Relaxed structures: R3m InSe(0001) on P42/nmc ZrO2(101)

3 cells of InSe(0001) on 2 of ZrO2(101), with [1-100] along [010]; the film is strained by +4.8% and +3.2% in the plane and −2.9% along its normal. The learned potential PET-MAD placed the film on the substrate, for up to three pairs of terminations. DFT then relaxed up to 6 Å on each side of the interface, with the rest of the substrate held and the rest of the film rigid, and the same atoms of each slab alone.

The strained slab of R3m InSe(0001) alone (18 In and 18 Se atoms), relaxed in r2SCAN+rVV10:
36
Lattice="-7.1917 0 0 -3.5958 -6.3232 0 0 0 34.56" pbc="T T F"
Se -5.81 -4.256 6.508
Se -2.216 -2.15 6.508
Se -5.811 -0.04 6.508
In -8.218 -4.257 7.689
In -4.625 -2.148 7.69
In -1.029 -0.042 7.689
In -8.222 -4.256 10.489
In -4.626 -2.148 10.488
In -1.03 -0.041 10.488
Se -5.813 -4.255 11.663
Se -2.217 -2.148 11.663
Se -5.813 -0.04 11.663
Se -3.411 -4.254 14.7
Se -7.007 -2.146 14.7
Se -3.411 -0.039 14.7
In -5.821 -4.254 15.881
In -2.225 -2.146 15.881
In -5.821 -0.038 15.881
In -5.824 -4.256 18.674
In -2.228 -2.149 18.674
In -5.824 -0.041 18.674
Se -3.416 -4.255 19.852
Se -7.011 -2.148 19.852
Se -3.416 -0.04 19.852
Se -8.206 -4.254 22.889
Se -4.61 -2.146 22.889
Se -1.014 -0.039 22.889
In -3.423 -4.254 24.07
In -7.019 -2.146 24.07
In -3.423 -0.038 24.07
In -3.419 -4.256 26.871
In -7.015 -2.148 26.871
In -3.419 -0.041 26.871
Se -8.202 -4.256 28.052
Se -4.606 -2.148 28.052
Se -1.01 -0.041 28.052
